Relaxed structures: C2/c SrGeO3(100) on Pnma MoO3(100)

1 cell of SrGeO3(100) on 6 of MoO3(100), with [010] along [010]; the film is strained by +4.0% and +2.0% in the plane and −2.0% along its normal. The learned potential PET-MAD placed the film on the substrate, for up to three pairs of terminations. DFT then relaxed up to 6 Å on each side of the interface, with the rest of the substrate held and the rest of the film rigid, and the same atoms of each slab alone.

The interface (24 Ge, 36 Mo, 180 O and 24 Sr atoms), relaxed in r2SCAN+rVV10:
264
Lattice="7.3737 0 0 0 11.7044 0 0 0 57.6" pbc="T T F"
O 0.919 0.112 6.782
O 4.606 0.112 6.782
O 0.919 4.014 6.782
O 4.606 4.014 6.782
O 0.919 7.915 6.782
O 4.606 7.915 6.782
Mo 0.919 0.282 8.438
Mo 4.606 0.282 8.438
Mo 0.919 4.184 8.438
Mo 4.606 4.184 8.438
Mo 0.919 8.085 8.438
Mo 4.606 8.085 8.438
O 0.918 2.015 8.654
O 4.605 2.015 8.654
O 0.918 5.917 8.654
O 4.605 5.917 8.654
O 0.918 9.818 8.654
O 4.605 9.818 8.654
O 2.762 3.886 8.979
O 6.449 3.886 8.979
O 2.762 7.787 8.979
O 6.449 7.787 8.979
O 2.762 11.689 8.979
O 6.449 11.689 8.979
O 0.917 0.001 10.816
O 4.604 0.001 10.816
O 0.917 3.903 10.816
O 4.604 3.903 10.816
O 0.917 7.804 10.816
O 4.604 7.804 10.816
O 2.76 1.88 11.116
O 6.447 1.88 11.116
O 2.76 5.781 11.116
O 6.447 5.781 11.116
O 2.76 9.682 11.116
O 6.447 9.682 11.116
Mo 2.764 3.609 11.343
Mo 6.451 3.609 11.343
Mo 2.764 7.511 11.343
Mo 6.451 7.511 11.343
Mo 2.764 11.412 11.343
Mo 6.451 11.412 11.343
O 2.765 3.767 13.008
O 6.452 3.767 13.008
O 2.765 7.669 13.008
O 6.452 7.669 13.008
O 2.765 11.57 13.008
O 6.452 11.57 13.008
O 0.922 1.817 13.603
O 4.609 1.817 13.603
O 0.922 5.718 13.603
O 4.609 5.718 13.603
O 0.922 9.62 13.603
O 4.609 9.62 13.603
Mo 0.922 1.651 15.269
Mo 4.609 1.651 15.269
Mo 0.922 5.553 15.269
Mo 4.609 5.553 15.269
Mo 0.922 9.454 15.269
Mo 4.609 9.454 15.269
O 0.922 3.819 15.492
O 4.609 3.819 15.492
O 0.922 7.721 15.492
O 4.609 7.721 15.492
O 0.922 11.622 15.492
O 4.609 11.622 15.492
O 2.765 1.95 15.8
O 6.452 1.95 15.8
O 2.765 5.852 15.8
O 6.452 5.852 15.8
O 2.765 9.753 15.8
O 6.452 9.753 15.8
O 0.922 1.951 17.62
O 4.609 1.951 17.62
O 0.922 5.852 17.62
O 4.609 5.852 17.62
O 0.922 9.754 17.62
O 4.609 9.754 17.62
O 2.765 0.082 17.928
O 6.452 0.082 17.928
O 2.765 3.984 17.928
O 6.452 3.984 17.928
O 2.765 7.885 17.928
O 6.452 7.885 17.928
Mo 2.765 2.25 18.151
Mo 6.452 2.25 18.151
Mo 2.765 6.152 18.151
Mo 6.452 6.152 18.151
Mo 2.765 10.053 18.151
Mo 6.452 10.053 18.151
O 2.765 2.085 19.817
O 6.452 2.085 19.817
O 2.765 5.986 19.817
O 6.452 5.986 19.817
O 2.765 9.888 19.817
O 6.452 9.888 19.817
O 0.922 0.134 20.411
O 4.609 0.134 20.411
O 0.922 4.035 20.411
O 4.609 4.035 20.411
O 0.922 7.937 20.411
O 4.609 7.937 20.411
Mo 0.93 0.304 22.068
Mo 4.605 0.309 22.071
Mo 0.915 4.201 22.074
Mo 4.602 4.204 22.075
Mo 0.919 8.096 22.075
Mo 4.603 8.097 22.075
O 0.919 2.035 22.3
O 4.607 2.039 22.29
O 0.92 5.936 22.309
O 4.597 5.937 22.302
O 0.913 9.827 22.305
O 4.612 9.826 22.293
O 2.761 0.007 22.586
O 6.461 0.001 22.597
O 2.754 3.916 22.615
O 6.448 3.934 22.599
O 2.757 7.813 22.617
O 6.45 7.796 22.65
O 4.607 0.012 24.343
O 4.601 3.915 24.44
O 4.607 7.799 24.423
O 0.938 0.015 24.474
O 0.904 3.914 24.509
O 0.907 7.801 24.473
O 6.453 1.877 24.598
O 2.765 9.696 24.73
O 6.449 9.728 24.726
O 2.764 1.883 24.764
O 2.76 5.802 24.817
O 6.438 5.777 24.935
Mo 6.457 11.464 24.89
Mo 2.753 3.624 25.011
Mo 6.423 3.583 25.007
Mo 2.762 7.542 24.989
Mo 6.438 7.52 24.97
Mo 2.802 11.438 24.969
O 2.814 7.767 26.646
O 6.366 7.887 26.616
O 2.998 11.569 26.619
O 6.299 11.677 26.558
O 6.315 3.493 26.663
O 2.816 3.759 26.666
O 6.828 5.426 28.364
Sr 6.148 9.898 28.429
O 1.012 10.88 28.586
Ge 0.119 6.484 29.516
O 6.242 0.462 29.649
Ge 0.694 0.553 29.592
O 0.98 2.235 29.614
O 1.901 6.496 29.676
O 7.15 8.194 29.68
Sr 6.047 3.497 29.987
Sr 2.191 9.178 30.249
O 4.463 10.195 30.295
O 3.832 4.402 30.6
Ge 2.973 5.833 30.968
O 6.745 5.835 31.033
Ge 5.165 11.633 30.986
O 1.445 11.67 31.138
O 4.492 1.371 31.609
O 3.615 7.331 31.574
Sr 2.349 2.593 31.821
Sr 5.89 8.237 32.021
O 1.884 5.285 32.319
O 6.217 10.967 32.281
O 7.112 3.484 32.439
Ge 0.106 5.171 32.529
O 1.032 9.309 32.512
Ge 0.622 10.994 32.584
O 7.11 6.412 33.667
O 0.843 0.479 33.786
Sr 5.891 1.718 33.858
Sr 2.203 7.572 33.858
O 3.358 2.892 34.061
O 4.739 8.743 34.064
Ge 3.708 4.112 35.214
Ge 4.387 9.966 35.214
O 3.351 5.796 35.266
O 4.743 11.65 35.269
O 5.503 4.026 35.375
O 2.592 9.878 35.373
Sr 2.158 0.971 35.77
Sr 5.936 6.824 35.768
O 7.291 2.027 36.116
O 0.8 7.884 36.114
O 2.941 3.471 36.715
Ge 6.574 3.469 36.714
Ge 1.522 9.323 36.713
O 5.154 9.324 36.716
O 7.293 4.91 37.311
O 0.805 10.765 37.312
Sr 5.936 0.121 37.657
Sr 2.157 5.973 37.656
O 5.504 2.912 38.054
O 2.592 8.764 38.053
O 3.35 1.142 38.155
Ge 3.709 2.825 38.214
O 4.745 6.994 38.155
Ge 4.387 8.677 38.214
O 3.359 4.044 39.368
O 4.737 9.895 39.369
Sr 5.89 5.221 39.568
Sr 2.204 11.072 39.568
O 7.045 0.541 39.77
O 1.052 6.393 39.774
Ge 0.021 1.761 40.923
Ge 0.7 7.615 40.924
O 7.038 3.445 40.976
O 1.056 9.299 40.978
O 1.816 1.675 41.084
O 6.279 7.527 41.083
Sr 2.249 4.473 41.477
Sr 5.845 10.325 41.48
O 4.487 5.534 41.824
O 3.604 11.38 41.825
Ge 2.887 1.118 42.423
O 6.627 1.12 42.425
O 1.468 6.973 42.425
Ge 5.209 6.972 42.423
O 3.606 2.559 43.02
O 4.492 8.414 43.021
Sr 5.844 3.622 43.365
Sr 2.249 9.474 43.366
O 1.817 0.561 43.763
O 6.279 6.413 43.762
Ge 0.022 0.474 43.924
O 1.058 4.643 43.865
Ge 0.7 6.326 43.924
O 7.037 10.495 43.865
O 7.046 1.693 45.077
O 1.05 7.544 45.078
Sr 2.203 2.87 45.277
Sr 5.891 8.721 45.277
O 4.739 4.042 45.483
O 3.358 9.895 45.48
Ge 4.373 5.284 46.602
O 4.709 6.986 46.623
Ge 3.771 11.117 46.613
O 3.41 1.099 46.694
O 2.584 5.227 46.847
O 5.551 10.986 46.787
Sr 2.194 8.081 47.134
Sr 6.024 2.028 47.302
O 0.839 3.207 47.621
O 7.29 8.967 47.576
O 5.184 4.748 48.108
O 3.041 10.412 48.088
Ge 1.525 4.664 48.19
Ge 6.625 10.468 48.163
O 0.11 0.198 48.509
O 0.839 6.128 48.851
Sr 5.893 7.165 48.886
Sr 2.332 1.08 49.125
O 5.561 9.781 49.448
O 4.656 2.39 49.476
Ge 4.426 4.065 49.607
O 2.587 4.209 49.582
O 3.426 8.15 49.605
Ge 3.774 9.881 49.665
O 4.748 5.398 50.675
O 3.099 11.005 50.719
Sr 2.524 6.39 50.756

The strained slab of C2/c SrGeO3(100) alone (24 Ge, 72 O and 24 Sr atoms), relaxed in r2SCAN+rVV10:
120
Lattice="7.3737 0 0 0 11.7044 0 0 0 35.84" pbc="T T F"
Sr 6.211 9.981 6.747
O 6.789 5.338 6.797
O 1.041 10.959 6.88
Ge 0.08 6.477 7.846
O 6.264 0.471 7.943
Ge 0.724 0.595 7.938
O 7.105 8.207 7.904
O 0.988 2.272 8.025
O 1.868 6.563 8.043
Sr 6.032 3.56 8.395
Sr 2.185 9.195 8.613
O 4.464 10.251 8.562
O 3.808 4.456 8.965
Ge 2.949 5.889 9.319
Ge 5.165 11.677 9.285
O 6.737 5.945 9.432
O 1.451 11.647 9.466
O 4.507 1.426 9.902
O 3.599 7.389 9.918
Sr 2.35 2.656 10.178
Sr 5.882 8.267 10.367
O 6.202 11 10.585
O 1.879 5.338 10.684
O 7.103 3.548 10.807
Ge 0.102 5.234 10.901
O 0.997 9.327 10.853
Ge 0.605 11.018 10.919
O 0.829 0.509 12.115
O 7.118 6.463 12.052
Sr 5.887 1.757 12.212
Sr 2.198 7.611 12.212
O 3.353 2.931 12.414
O 4.734 8.782 12.418
Ge 3.704 4.151 13.567
O 3.346 5.835 13.62
Ge 4.382 10.005 13.568
O 4.738 11.689 13.622
O 5.498 4.065 13.728
O 2.587 9.917 13.726
Sr 2.153 1.01 14.123
Sr 5.931 6.862 14.121
O 7.286 2.066 14.469
O 0.796 7.923 14.468
O 2.936 3.509 15.069
Ge 6.569 3.508 15.067
Ge 1.518 9.362 15.067
O 5.15 9.363 15.069
O 7.288 4.949 15.664
O 0.8 10.804 15.665
Sr 5.931 0.16 16.01
Sr 2.152 6.012 16.009
O 5.5 2.951 16.407
O 2.587 8.803 16.406
O 3.346 1.181 16.508
O 4.74 7.033 16.509
Ge 3.705 2.864 16.568
Ge 4.382 8.716 16.567
O 3.354 4.083 17.721
O 4.732 9.934 17.722
Sr 5.885 5.26 17.921
Sr 2.2 11.111 17.921
O 7.04 0.58 18.124
O 1.047 6.431 18.127
Ge 0.017 1.8 19.277
O 7.033 3.484 19.329
Ge 0.695 7.654 19.277
O 1.051 9.338 19.331
O 1.812 1.714 19.438
O 6.274 7.566 19.436
Sr 2.244 4.511 19.831
Sr 5.84 10.363 19.833
O 4.483 5.572 20.177
O 3.599 11.419 20.179
Ge 2.882 1.157 20.776
O 6.623 1.159 20.778
O 1.463 7.012 20.778
Ge 5.204 7.011 20.776
O 3.601 2.598 21.373
O 4.487 8.453 21.375
Sr 5.839 3.661 21.718
Sr 2.244 9.513 21.72
O 1.813 0.6 22.117
O 6.274 6.452 22.116
O 1.053 4.682 22.218
O 7.033 10.534 22.218
Ge 0.018 0.513 22.277
Ge 0.695 6.365 22.277
O 7.041 1.732 23.43
O 1.045 7.583 23.432
Sr 2.198 2.909 23.631
Sr 5.887 8.76 23.631
O 4.734 4.081 23.837
O 3.353 9.933 23.833
O 3.406 1.138 25.048
Ge 4.369 5.322 24.955
O 4.704 7.025 24.976
Ge 3.766 11.156 24.967
O 5.546 11.025 25.14
O 2.579 5.266 25.2
Sr 2.189 8.12 25.488
Sr 6.019 2.067 25.655
O 7.285 9.006 25.929
O 0.834 3.246 25.974
O 3.036 10.451 26.441
Ge 1.52 4.703 26.543
O 5.179 4.787 26.462
Ge 6.621 10.507 26.516
O 0.105 0.236 26.862
O 0.834 6.167 27.205
Sr 5.888 7.204 27.239
Sr 2.327 1.119 27.478
O 4.651 2.429 27.83
O 5.556 9.82 27.802
O 2.582 4.247 27.935
Ge 4.422 4.104 27.961
O 3.421 8.189 27.958
Ge 3.769 9.919 28.018
O 4.743 5.437 29.028
Sr 2.519 6.429 29.109
O 3.094 11.044 29.072
